Relaxed point defects in Ba5Si8O21 (C2/c)

Each is one defect in a periodic cell, named by the atoms that it adds and removes. Nearby atoms may have rearranged, and its site needn't be the most stable one. Unless it was free, the lattice is the bulk crystal's, which may come from another functional.

Ga in place of one Si atom (Ba20GaO84Si31, charge +1), loosely relaxed in r2SCAN:
136
Lattice="0 -9.4117 0 -1.9562 0 13.7809 -16.4512 -2.3529 -0.018" pbc="T T T"
Ba -0.047 -4.692 0.019
O -11.177 -2.559 0.041
O -11.265 -7.139 0.095
Ba -3.762 -2.398 0.739
O -15.201 -9.355 0.791
Ba -3.687 -7.143 0.771
O -15.156 -4.684 0.824
O -8.808 -7.037 1.171
O -8.799 -2.27 1.247
Si -10.366 -7.352 1.398
Si -10.347 -2.667 1.4
Ba -7.362 -9.462 1.629
Ba -7.399 -4.799 1.626
O -2.383 -4.661 1.589
O -2.097 -9.364 1.651
O -12.931 -9.525 2.042
O -10.398 -8.922 1.951
O -12.837 -4.773 2.039
O -10.301 -4.196 2.062
Si -14.548 -9.745 2.173
Si -14.449 -5.028 2.196
O -5.843 -7.021 2.439
O -14.832 -11.317 2.534
O -5.845 -2.219 2.477
O -14.633 -6.61 2.581
O -10.988 -6.569 2.723
O -11.085 -1.866 2.651
Si -11.521 -9.714 2.843
Si -11.461 -5.011 2.893
Si -2.094 -5.04 3.1
Si -1.997 -0.366 3.177
O -2.481 -6.619 3.335
O -2.495 -1.925 3.344
O -15.034 -8.965 3.532
O -0.538 -4.831 3.518
O -14.952 -4.262 3.556
Si -15.414 -7.388 3.785
Si -15.352 -2.699 3.869
O -16.98 -2.599 3.88
Si -5.976 -7.325 3.987
Si -5.972 -2.589 4.008
O -2.95 -8.973 4.24
O -6.486 -8.866 4.201
O -6.485 -4.138 4.156
O -2.915 -4.273 4.288
O -11.555 -9.357 4.386
O -11.556 -4.666 4.433
Si -3.019 -7.401 4.673
Si -3.017 -2.692 4.697
O -7.131 -6.497 4.806
O -4.615 -7.073 4.859
O -4.614 -2.389 4.893
O -7.105 -1.795 4.901
Ba -9.849 -2.441 4.954
Ba -9.998 -7.13 5.249
O -15.03 -7.033 5.283
O -14.785 -2.289 5.294
Si -7.098 -9.659 5.521
Si -7.106 -4.966 5.452
O -8.654 -4.644 5.714
O -8.65 -9.356 5.801
Ba -13.646 -9.303 6.038
O -2.279 -7.09 6.04
Ba -13.648 -4.859 6.089
O -2.296 -2.365 6.066
O -6.194 -9.475 6.832
O -6.23 -4.819 6.784
Ba -17.399 -2.375 6.831
Ba -0.996 -4.74 6.867
O -11.737 -2.535 6.901
O -12.192 -6.983 6.972
O -10.284 -2.742 7.489
Ba -4.76 -6.996 7.634
O -15.911 -9.371 7.715
O -16.151 -4.803 7.654
Ba -4.749 -2.286 7.672
O -9.735 -6.99 7.985
Si -11.291 -6.727 8.272
Ba -8.399 -4.66 8.418
O -3.211 -9.463 8.463
Ba -8.323 -9.142 8.527
O -3.477 -4.758 8.45
Ga -11.556 -2.101 8.679
O -13.569 -9.487 8.934
O -11.38 -5.18 8.89
O -13.869 -4.583 8.861
Si -15.488 -4.408 9.032
Si -15.19 -9.112 9.1
O -11.015 -9.925 9.28
O -7.111 -2.344 9.268
O -6.881 -7.009 9.37
O -15.781 -2.835 9.38
O -15.24 -7.557 9.607
O -11.837 -7.544 9.597
O -17.738 -6.958 9.821
Si -12.287 -9.067 9.904
Si -12.573 -4.591 9.87
Si -2.903 -4.383 9.875
Si -3.032 -9.043 9.978
O -12.176 -3.005 10.059
O -3.598 -7.511 10.182
O -3.282 -2.818 10.206
O -15.761 -9.906 10.41
O -15.922 -5.186 10.403
O -1.506 -9.029 10.532
Si -16.298 -6.773 10.588
Si -16.343 -11.417 10.679
Si -7.026 -2.042 10.827
Si -6.969 -6.636 10.912
O -7.609 -5.137 11.045
O -7.384 -9.871 11.062
O -3.859 -0.489 11.099
O -3.449 -5.155 11.212
O -12.774 -5.24 11.282
O -12.522 -9.312 11.445
O -5.585 -2.41 11.509
Si -3.978 -2.07 11.495
Si -3.93 -6.683 11.556
O -5.556 -6.667 11.719
O -7.988 -7.527 11.832
O -8.146 -2.78 11.772
O -16.264 -7.145 12.127
O -15.961 -2.446 12.148
Ba -10.986 -6.957 12.235
Ba -10.958 -2.134 12.291
Si -7.987 -9.09 12.402
Si -8.174 -4.331 12.384
O -9.537 -9.389 12.69
O -9.724 -4.633 12.669
O -3.303 -7.154 12.925
O -3.358 -2.375 12.918
Ba -14.682 -9.295 13.005
Ba -14.664 -4.695 13.007
O -7.07 -9.315 13.698
O -7.253 -4.516 13.678
Ba -1.942 -0.013 13.69

Ga in place of one Si atom (Ba20GaO84Si31, atomic moments summing to 0.8 μB), loosely relaxed in r2SCAN:
136
Lattice="0 -9.4117 0 -1.9562 0 13.7809 -16.4512 -2.3529 -0.018" pbc="T T T"
O -11.129 -7.1 0.025
O -11.177 -2.45 0.104
O -15.267 -9.335 0.79
Ba -3.717 -7.155 0.758
O -15.102 -4.632 0.785
Ba -3.725 -2.437 0.757
O -8.671 -6.992 1.082
O -8.725 -2.43 1.144
Si -10.214 -7.377 1.317
Si -10.285 -2.722 1.414
Ba -7.42 -9.533 1.577
O -2.159 -9.357 1.611
Ba -7.36 -4.797 1.583
O -2.163 -4.659 1.602
O -10.168 -8.963 1.736
O -10.352 -4.335 1.858
O -12.989 -9.44 2.023
O -12.853 -5.005 2.062
Si -14.575 -9.704 2.168
Si -14.483 -5.063 2.173
O -5.84 -2.275 2.438
O -14.849 -11.292 2.508
O -5.815 -6.959 2.47
O -14.914 -6.606 2.525
O -10.867 -6.676 2.691
Ga -11.398 -9.722 2.832
Si -11.412 -5.13 2.825
O -10.864 -2.047 2.789
Si -2.085 -5.048 3.135
Si -2.037 -0.367 3.132
O -2.542 -6.617 3.313
O -2.564 -1.914 3.299
O -15.102 -8.964 3.542
O -14.909 -4.243 3.526
Si -15.462 -7.396 3.848
Si -15.378 -2.697 3.817
O -0.554 -0.305 3.802
O -0.634 -4.888 3.868
Si -5.991 -7.305 4
Si -6.018 -2.59 3.976
O -2.946 -8.972 4.229
O -6.538 -8.841 4.154
O -3.084 -4.254 4.161
O -6.491 -4.139 4.185
O -11.455 -4.742 4.365
O -11.397 -9.283 4.619
Si -3.094 -2.693 4.642
Si -3.038 -7.402 4.666
O -7.202 -1.779 4.781
O -4.634 -7.117 4.896
O -7.114 -6.482 4.874
O -4.676 -2.325 4.878
O -14.913 -7.001 5.279
Ba -9.963 -7.002 5.308
Ba -10.027 -2.506 5.278
O -14.893 -2.275 5.264
Si -7.164 -9.668 5.438
Si -7.058 -4.945 5.515
O -8.712 -9.324 5.75
O -8.599 -4.626 5.834
O -2.288 -7.072 6.019
O -2.326 -2.41 5.997
Ba -13.592 -4.73 6.1
Ba -13.648 -9.437 6.159
O -6.281 -9.529 6.769
Ba -17.388 -7.05 6.809
O -6.133 -4.781 6.812
Ba -17.387 -2.373 6.776
O -12.16 -6.915 6.963
O -12.175 -2.272 6.953
O -16.091 -9.476 7.67
Ba -4.69 -6.932 7.677
O -16.095 -4.74 7.668
Ba -4.708 -2.255 7.666
O -9.723 -7.041 8.044
O -9.73 -2.336 8.035
Si -11.279 -6.734 8.286
Si -11.288 -2.037 8.266
O -3.154 -9.446 8.475
Ba -8.408 -9.298 8.518
O -3.144 -4.731 8.49
Ba -8.363 -4.566 8.54
O -11.35 -9.874 8.8
O -13.845 -9.211 8.937
O -11.305 -5.171 8.86
O -13.818 -4.524 8.924
Si -15.47 -9.066 9.068
Si -15.442 -4.355 9.058
O -6.832 -7.123 9.326
O -6.817 -2.4 9.331
O -15.808 -7.498 9.399
O -15.753 -2.787 9.417
O -11.908 -7.532 9.597
O -11.899 -2.814 9.599
Si -12.428 -9.079 9.751
Si -12.417 -4.36 9.757
Si -3.012 -9.045 10.002
Si -3.019 -4.33 10.018
O -3.488 -7.482 10.182
O -3.512 -2.773 10.191
O -15.948 -9.848 10.42
O -15.926 -5.145 10.408
Si -16.353 -11.409 10.722
O -1.524 -9.179 10.651
Si -16.36 -6.697 10.719
O -1.534 -4.435 10.679
Si -6.974 -6.796 10.869
Si -6.969 -2.074 10.873
O -7.462 -9.938 11.05
O -7.453 -5.244 11.052
O -3.955 -5.139 11.088
O -3.951 -0.424 11.084
O -12.497 -9.474 11.277
O -12.5 -4.736 11.289
Si -4.022 -6.71 11.532
Si -4.023 -1.99 11.54
O -8.122 -7.605 11.715
O -5.611 -7.04 11.738
O -8.116 -2.898 11.703
O -5.612 -2.311 11.754
Ba -10.956 -6.953 12.135
O -15.871 -7.115 12.162
O -15.876 -2.399 12.174
Ba -11.002 -2.28 12.192
Si -8.077 -9.139 12.37
Si -8.065 -4.428 12.363
O -9.615 -9.483 12.652
O -9.604 -4.757 12.651
O -3.282 -7.027 12.89
O -3.274 -2.306 12.896
Ba -14.543 -4.683 13.036
Ba -14.532 -9.367 13.057
Ba -18.349 -11.741 13.679
O -7.151 -9.284 13.67
Ba -18.369 -7.033 13.671
O -7.137 -4.571 13.662

Rh in place of one Si atom (Ba20O84RhSi31, charge -1, atomic moments summing to 1.9 μB), loosely relaxed in r2SCAN:
136
Lattice="0 -9.4117 0 -1.9562 0 13.7809 -16.4512 -2.3529 -0.018" pbc="T T T"
O -11.279 -2.47 0.027
O -11.277 -7.112 0.095
Ba -0.071 -4.754 0.1
Ba -0.058 -0.038 0.077
Ba -3.849 -2.367 0.715
Ba -3.849 -7.067 0.753
O -15.205 -9.489 0.904
O -15.173 -4.8 0.896
O -8.789 -6.979 1.092
O -8.82 -2.246 1.084
Si -10.362 -2.599 1.334
Si -10.335 -7.302 1.372
Ba -7.447 -9.465 1.578
O -2.551 -9.374 1.604
Ba -7.455 -4.734 1.569
O -2.552 -4.659 1.617
O -12.844 -9.402 2.006
O -10.321 -8.852 1.982
O -12.81 -4.749 1.989
O -10.312 -4.131 1.999
Si -14.418 -9.78 2.244
Si -14.39 -5.093 2.238
O -5.903 -2.281 2.45
O -5.891 -6.925 2.477
O -11.007 -1.792 2.632
O -14.431 -11.346 2.709
O -14.416 -6.655 2.719
O -10.918 -6.504 2.698
Si -11.462 -9.651 2.848
Si -11.438 -4.964 2.857
O -16.861 -2.633 3.039
Si -2.037 -0.377 3.041
O -16.856 -7.278 3.066
Si -2.029 -5.062 3.056
O -2.396 -6.631 3.367
O -2.457 -1.933 3.352
O -14.938 -9.012 3.597
O -14.906 -4.303 3.581
Si -15.391 -7.444 3.772
Si -15.397 -2.747 3.753
Si -5.937 -7.348 4
Si -5.985 -2.655 3.985
O -6.43 -8.903 4.123
O -6.53 -4.194 4.136
O -11.584 -9.325 4.39
O -2.581 -8.988 4.36
O -11.582 -4.65 4.395
O -2.605 -4.28 4.373
Si -2.897 -7.419 4.714
Si -2.945 -2.709 4.71
O -4.516 -7.221 4.807
O -4.571 -2.548 4.804
O -7.062 -1.822 4.894
O -7.005 -6.559 4.96
Ba -10.012 -2.443 5.134
Ba -10.058 -7.11 5.265
O -15.292 -7.049 5.296
O -15.322 -2.338 5.279
Si -7.103 -9.66 5.45
Si -7.122 -4.982 5.475
O -8.643 -9.289 5.624
O -8.685 -4.71 5.681
Ba -13.643 -9.65 6.116
O -2.264 -7.046 6.114
Ba -13.671 -4.846 6.111
O -2.325 -2.304 6.105
O -12.241 -2.587 6.675
O -6.222 -9.472 6.774
O -6.256 -4.72 6.794
Ba -17.44 -7.123 6.961
O -12.193 -6.919 7.012
Ba -1.004 -0.033 7.019
Ba -4.878 -7.032 7.628
Ba -4.834 -2.323 7.63
O -9.56 -2.128 7.626
O -16.226 -4.81 7.745
O -15.879 -9.439 7.789
O -9.719 -6.93 7.955
Si -11.27 -6.71 8.309
Rh -11.359 -2.151 8.258
Ba -8.491 -4.46 8.426
O -3.487 -9.495 8.507
Ba -8.472 -9.262 8.464
O -3.539 -4.788 8.498
O -13.892 -4.838 8.888
O -13.518 -9.43 8.951
O -11.349 -5.188 9.001
Si -15.468 -4.488 9.094
Si -15.125 -9.133 9.151
O -6.907 -2.358 9.35
O -6.865 -7.06 9.373
O -15.595 -2.909 9.481
O -10.914 -10.104 9.613
O -15.306 -7.583 9.646
O -11.726 -7.64 9.589
Si -12.59 -4.466 9.834
O -12.42 -2.86 9.831
Si -12.207 -9.17 9.939
Si -3.021 -9.026 9.943
O -17.803 -6.994 9.877
Si -2.972 -4.409 9.923
O -17.851 -11.261 9.962
O -3.616 -7.529 10.243
O -3.32 -2.838 10.257
O -15.647 -9.957 10.474
O -15.975 -5.233 10.469
Si -16.361 -11.424 10.612
Si -16.359 -6.819 10.636
Si -7.003 -6.648 10.888
Si -6.941 -1.962 10.879
O -7.448 -9.826 11.045
O -7.589 -5.122 11.006
O -3.512 -5.172 11.268
O -12.725 -4.99 11.33
O -3.462 -0.482 11.26
O -12.593 -9.237 11.48
Si -3.981 -6.706 11.607
O -5.496 -2.132 11.637
Si -3.863 -2.039 11.581
O -5.606 -6.707 11.748
O -8.064 -7.486 11.82
O -8.01 -2.756 11.837
O -16.309 -2.477 12.124
Ba -11.034 -2.149 12.078
O -16.323 -7.205 12.17
Ba -11.033 -6.898 12.16
Si -8.092 -9.058 12.372
Si -8.143 -4.331 12.357
O -9.634 -9.37 12.65
O -9.703 -4.585 12.61
Ba -14.677 -9.299 13.024
O -3.352 -7.164 12.984
Ba -14.722 -4.641 12.995
O -3.302 -2.449 13.002
O -7.192 -9.275 13.682
O -7.25 -4.594 13.662

Rh in place of one Si atom (Ba20O84RhSi31, charge +1), loosely relaxed in r2SCAN:
136
Lattice="0 -9.4117 0 -1.9562 0 13.7809 -16.4512 -2.3529 -0.018" pbc="T T T"
Ba -0.054 -4.692 0.031
O -11.275 -7.114 0.087
O -11.173 -2.537 0.092
Ba -3.803 -2.386 0.742
O -15.152 -9.353 0.782
Ba -3.727 -7.139 0.761
O -15.12 -4.753 0.837
O -8.816 -7.015 1.143
O -8.745 -2.28 1.176
Si -10.373 -7.314 1.395
Si -10.288 -2.645 1.415
Ba -7.373 -9.462 1.615
O -2.153 -9.356 1.618
Ba -7.398 -4.799 1.604
O -2.555 -4.654 1.583
O -12.891 -9.62 2.033
O -10.4 -8.873 1.973
O -12.801 -4.668 2.056
O -10.25 -4.162 2.11
Si -14.512 -9.776 2.16
Si -14.393 -5.03 2.214
O -5.87 -7.02 2.427
O -14.858 -11.337 2.511
O -5.853 -2.232 2.499
O -14.422 -6.601 2.678
O -10.987 -6.519 2.718
O -10.938 -1.827 2.708
Si -11.489 -9.708 2.866
Si -11.438 -4.958 2.919
O -16.877 -7.24 3.036
Si -2.048 -5.045 3.027
Si -2.053 -0.349 3.143
O -2.437 -6.608 3.339
O -2.534 -1.911 3.325
O -14.968 -8.98 3.52
O -14.988 -4.268 3.542
Si -15.406 -7.408 3.701
Si -15.408 -2.707 3.842
O -0.579 -0.241 3.842
Si -5.988 -7.323 3.976
Si -5.964 -2.638 4.019
O -6.546 -4.163 4.148
O -6.447 -8.88 4.194
O -2.998 -8.949 4.206
O -11.581 -9.337 4.403
O -2.61 -4.263 4.351
O -11.567 -4.633 4.464
Si -3.031 -7.38 4.659
Si -2.954 -2.698 4.699
O -4.623 -7.019 4.83
O -7.168 -6.524 4.794
O -4.574 -2.563 4.874
O -7.043 -1.814 4.949
Ba -9.862 -2.444 5.096
Ba -10.014 -7.154 5.244
O -15.272 -7.048 5.242
O -14.886 -2.295 5.28
Si -7.066 -9.661 5.518
Si -7.139 -4.997 5.452
O -8.681 -4.663 5.743
O -8.625 -9.367 5.763
Ba -13.734 -9.33 6.039
O -2.304 -7.098 6.039
Ba -13.761 -4.902 6.048
O -2.29 -2.282 6.072
O -12.282 -2.254 6.738
O -6.171 -9.45 6.832
O -6.233 -4.872 6.764
Ba -17.403 -2.353 6.824
Ba -1.055 -4.735 6.932
O -12.239 -6.993 6.959
Ba -4.742 -7.016 7.645
O -15.996 -9.349 7.724
O -16.129 -4.809 7.669
Ba -4.721 -2.266 7.666
O -9.614 -2.349 7.87
O -9.752 -7.037 7.959
Si -11.305 -6.774 8.243
Rh -11.376 -2.219 8.23
O -3.168 -9.459 8.49
Ba -8.33 -9.226 8.522
O -3.488 -4.757 8.474
Ba -8.306 -4.699 8.462
O -11.371 -5.204 8.842
O -13.659 -9.479 8.919
O -13.849 -4.51 8.86
Si -15.478 -4.38 9.042
Si -15.267 -9.1 9.107
O -11.073 -9.996 9.203
O -6.926 -2.388 9.307
O -6.854 -7.058 9.384
O -15.82 -2.818 9.386
O -11.838 -7.612 9.57
O -15.293 -7.545 9.612
Si -12.512 -4.51 9.796
Si -12.35 -9.142 9.852
O -17.769 -6.878 9.87
Si -2.942 -4.365 9.908
O -12.043 -2.904 9.854
Si -3.032 -9.056 10.015
O -3.548 -7.506 10.203
O -3.355 -2.808 10.226
O -15.854 -9.889 10.415
O -15.875 -5.166 10.419
O -1.533 -9.113 10.649
Si -16.314 -6.739 10.612
Si -16.363 -11.421 10.708
Si -6.95 -6.69 10.924
Si -6.984 -2.07 10.859
O -7.392 -9.907 11.07
O -7.566 -5.182 11.057
O -3.93 -0.477 11.099
O -3.477 -5.153 11.238
O -12.652 -4.992 11.281
O -12.545 -9.366 11.401
Si -3.993 -2.051 11.538
Si -3.916 -6.696 11.579
O -5.541 -6.739 11.74
O -8.151 -2.823 11.735
O -5.592 -2.405 11.657
O -7.996 -7.56 11.833
O -16.259 -7.115 12.147
Ba -10.995 -6.98 12.21
O -15.903 -2.432 12.16
Ba -10.972 -2.176 12.232
Si -8.014 -9.124 12.398
Si -8.168 -4.364 12.371
O -9.717 -4.681 12.637
O -9.57 -9.414 12.661
O -3.305 -2.341 12.934
Ba -14.691 -9.3 13.009
O -3.283 -7.15 12.952
Ba -14.651 -4.677 13.025
O -7.118 -9.337 13.709
O -7.264 -4.528 13.678
Ba -18.388 -2.372 13.694

Rh in place of one Si atom (Ba20O84RhSi31, charge -3), loosely relaxed in r2SCAN:
136
Lattice="0 -9.4117 0 -1.9562 0 13.7809 -16.4512 -2.3529 -0.018" pbc="T T T"
Ba -16.463 -11.749 0.144
Ba -16.382 -7.2 0.124
O -11.24 -2.613 0.089
O -10.232 -9.091 0.839
Ba -3.644 -7.161 0.822
O -14.998 -4.507 0.832
Ba -3.779 -2.407 0.804
O -8.65 -7.012 0.945
O -14.33 -8.847 1.032
Si -10.201 -7.463 1.026
O -8.791 -2.542 1.114
Si -10.37 -2.745 1.451
Ba -7.626 -9.571 1.592
Ba -7.407 -4.843 1.595
O -2.458 -9.446 1.653
O -2.259 -4.619 1.71
O -0.289 -7.107 1.825
O -12.84 -5.373 1.983
O -10.422 -4.365 1.978
Si -15.2 -9.466 2.211
Si -14.41 -5 2.21
O -5.793 -6.999 2.523
O -10.788 -6.921 2.543
O -5.887 -2.278 2.469
O -14.699 -11.007 2.586
O -15.227 -6.323 2.699
O -10.897 -1.881 2.707
Rh -10.879 -9.266 2.842
Si -11.413 -5.384 2.785
Si -1.96 -0.449 3.097
Si -2.164 -5.069 3.225
O -16.805 -2.976 3.164
O -2.679 -6.615 3.39
O -2.576 -1.939 3.398
O -14.448 -3.998 3.508
O -14.978 -8.702 3.684
Si -15.303 -2.608 3.706
Si -5.973 -7.428 4.029
Si -15.58 -7.227 4.008
O -0.761 -4.919 4.049
Si -6.049 -2.619 4.003
O -6.636 -8.917 4.157
O -3.182 -4.27 4.242
O -6.495 -4.183 4.169
O -11.549 -5.085 4.332
O -2.425 -8.977 4.4
Si -2.96 -7.465 4.745
Si -3.132 -2.716 4.721
O -11.486 -9.384 4.755
O -4.586 -7.5 4.907
O -7.002 -6.544 4.95
O -4.711 -2.316 4.909
O -7.212 -1.842 4.857
Ba -10.109 -2.24 5.128
O -15.241 -2.198 5.237
Ba -10.04 -7.279 5.263
O -15.09 -6.76 5.438
Si -7.144 -9.727 5.517
Si -7.109 -4.975 5.493
O -8.653 -4.674 5.753
O -8.645 -9.404 5.933
Ba -13.569 -9.408 6.005
O -2.34 -6.991 6.121
Ba -13.515 -4.699 6.1
O -2.371 -2.442 6.083
O -6.173 -9.569 6.783
O -6.198 -4.764 6.801
Ba -17.383 -11.709 6.926
Ba -17.419 -7.024 6.961
O -12.169 -6.878 6.998
O -12.185 -2.354 6.976
Ba -4.802 -7.025 7.628
Ba -4.787 -2.337 7.675
O -16.183 -9.383 7.829
O -16.088 -4.567 7.78
O -9.701 -2.392 8.009
O -9.711 -7.114 8.064
Si -11.253 -2.092 8.247
Si -11.258 -6.769 8.296
Ba -8.396 -4.609 8.447
O -3.424 -9.505 8.469
Ba -8.392 -9.358 8.537
O -3.495 -4.753 8.493
O -11.264 -9.93 8.795
O -13.766 -9.375 8.862
O -13.724 -4.618 8.909
O -11.215 -5.236 8.956
Si -15.345 -9.05 9.127
Si -15.315 -4.296 9.133
O -6.822 -7.129 9.376
O -6.828 -2.433 9.398
O -15.383 -7.465 9.534
O -11.904 -7.6 9.579
O -11.834 -2.853 9.605
O -15.364 -2.746 9.642
Si -12.386 -9.161 9.715
Si -12.355 -4.392 9.781
Si -2.96 -9.065 9.915
O -17.794 -6.805 9.912
Si -2.963 -4.35 9.925
O -17.791 -11.465 9.987
O -3.449 -7.513 10.158
O -3.365 -2.797 10.259
O -15.843 -5.117 10.449
O -15.816 -9.793 10.512
Si -16.322 -6.68 10.622
Si -16.319 -11.342 10.697
Si -6.902 -6.738 10.905
Si -6.88 -2.04 10.927
O -7.419 -5.191 11.048
O -7.353 -9.895 11.078
O -12.469 -9.543 11.24
O -3.528 -5.164 11.222
O -3.55 -0.446 11.22
O -12.488 -4.723 11.314
Si -3.868 -6.733 11.537
Si -3.846 -2.011 11.615
O -5.487 -6.871 11.719
O -5.466 -2.215 11.733
O -7.984 -7.559 11.82
O -7.97 -2.836 11.851
Ba -10.884 -6.924 12.027
O -16.237 -7.08 12.139
O -16.239 -2.34 12.217
Ba -11.038 -2.268 12.244
Si -8.003 -9.124 12.409
Si -8.019 -4.408 12.391
O -9.55 -9.472 12.597
O -9.571 -4.713 12.615
O -3.18 -7.179 12.876
Ba -14.611 -4.724 13.027
O -3.215 -2.387 13.01
Ba -14.41 -9.45 13.234
O -13.058 -6.834 13.627
O -7.105 -9.316 13.714
O -7.12 -4.631 13.697

Rh in place of one Si atom (Ba20O84RhSi31, charge -2, atomic moments summing to 0.9 μB), loosely relaxed in r2SCAN:
136
Lattice="0 -9.4117 0 -1.9562 0 13.7809 -16.4512 -2.3529 -0.018" pbc="T T T"
O -11.007 -7.202 0.046
O -11.103 -2.549 0.011
Ba -16.136 -7.367 0.139
Ba -16.364 -2.386 0.08
O -14.878 -9.699 0.291
O -15.004 -4.792 0.736
Ba -3.668 -7.222 0.836
Ba -3.709 -2.482 0.781
O -8.596 -6.995 1.057
O -8.699 -2.251 1.096
Si -10.133 -7.338 1.381
Si -10.247 -2.582 1.363
Ba -7.324 -9.5 1.621
Ba -7.366 -4.776 1.568
O -2.434 -4.709 1.631
O -2.29 -9.485 1.735
O -12.52 -8.982 1.859
O -12.674 -4.751 1.913
O -10.177 -4.078 2.092
Rh -14.399 -9.709 2.17
O -10.01 -8.81 2.159
Si -14.302 -4.899 2.152
O -5.825 -7.005 2.489
O -16.01 -10.872 2.614
O -5.849 -2.353 2.558
O -10.952 -1.727 2.58
O -10.753 -6.465 2.654
Si -11.367 -9.549 2.811
O -14.471 -6.358 2.836
Si -11.345 -4.957 2.838
O -16.764 -7.461 3.104
Si -1.929 -5.13 3.071
Si -2.149 -0.516 3.249
O -14.709 -3.782 3.256
O -2.478 -6.653 3.372
O -2.892 -1.977 3.391
Si -15.677 -2.534 3.761
O -14.59 -8.781 3.937
Si -15.293 -7.343 3.858
Si -5.987 -7.351 4.023
O -0.727 -0.862 3.977
Si -6.022 -2.76 4.073
O -6.412 -8.925 4.196
O -6.709 -4.24 4.168
O -2.927 -8.978 4.344
O -11.454 -9.39 4.4
O -11.561 -4.645 4.374
O -2.485 -4.32 4.392
Si -3.027 -7.396 4.719
Si -3.053 -2.835 4.767
O -4.63 -7.064 4.896
O -7.188 -6.606 4.859
O -4.674 -2.879 4.989
O -7.05 -1.851 4.971
Ba -10.066 -7.198 5.219
Ba -10.025 -2.43 5.154
O -15.136 -2.201 5.233
O -15.389 -6.701 5.313
Si -7.053 -9.695 5.52
Si -7.232 -5.071 5.503
O -8.599 -9.368 5.773
O -8.77 -4.744 5.797
Ba -13.739 -4.669 5.972
Ba -13.598 -9.535 6.127
O -2.332 -7.058 6.097
O -2.43 -2.343 6.134
O -6.15 -9.487 6.83
O -6.309 -4.917 6.802
Ba -0.977 -0.045 6.812
Ba -17.426 -7.086 6.914
O -12.245 -6.956 6.881
O -12.162 -2.344 6.884
O -16.14 -9.504 7.692
Ba -4.718 -6.967 7.702
O -16.132 -4.793 7.658
Ba -4.696 -2.233 7.721
O -9.717 -2.34 7.944
O -9.798 -7.095 7.988
Si -11.355 -6.766 8.195
Si -11.275 -2.067 8.186
O -3.161 -9.404 8.547
Ba -8.396 -9.301 8.469
Ba -8.441 -4.613 8.481
O -3.296 -4.728 8.551
O -11.363 -9.893 8.69
O -11.373 -5.199 8.751
O -13.86 -4.433 8.878
O -13.869 -9.348 8.97
Si -15.49 -4.368 9.033
Si -15.488 -9.139 9.08
O -6.868 -2.409 9.301
O -15.744 -7.558 9.426
O -6.842 -7.159 9.361
O -15.92 -2.823 9.359
O -11.979 -7.558 9.516
O -11.852 -2.839 9.538
Si -12.422 -9.126 9.69
Si -12.436 -4.367 9.681
Si -3.047 -9.038 10.085
Si -3.05 -4.331 10.068
O -3.484 -7.463 10.281
O -3.482 -2.761 10.261
O -16.016 -9.909 10.422
O -15.901 -5.194 10.384
O -1.518 -4.49 10.584
Si -16.408 -11.473 10.733
Si -16.353 -6.739 10.706
O -1.587 -9.228 10.788
Si -7.005 -2.091 10.844
Si -6.98 -6.8 10.895
O -7.484 -9.951 11.04
O -7.495 -5.254 11.033
O -4.066 -0.425 11.081
O -12.375 -9.513 11.217
O -3.937 -5.119 11.188
O -12.495 -4.777 11.203
Si -4.026 -6.687 11.624
O -8.181 -2.909 11.641
Si -4.066 -1.981 11.588
O -8.122 -7.613 11.744
O -5.66 -2.362 11.727
O -5.627 -7.002 11.788
Ba -10.971 -7.024 12.104
O -15.788 -2.553 12.089
Ba -10.976 -2.284 12.127
O -15.883 -7.133 12.16
Si -8.125 -4.428 12.328
Si -8.073 -9.156 12.374
O -9.663 -4.767 12.605
O -9.607 -9.494 12.67
Ba -14.543 -4.743 12.948
Ba -14.503 -9.476 13.037
O -3.322 -7.026 12.997
O -3.36 -2.258 12.965
O -7.219 -4.533 13.638
O -7.137 -9.314 13.662
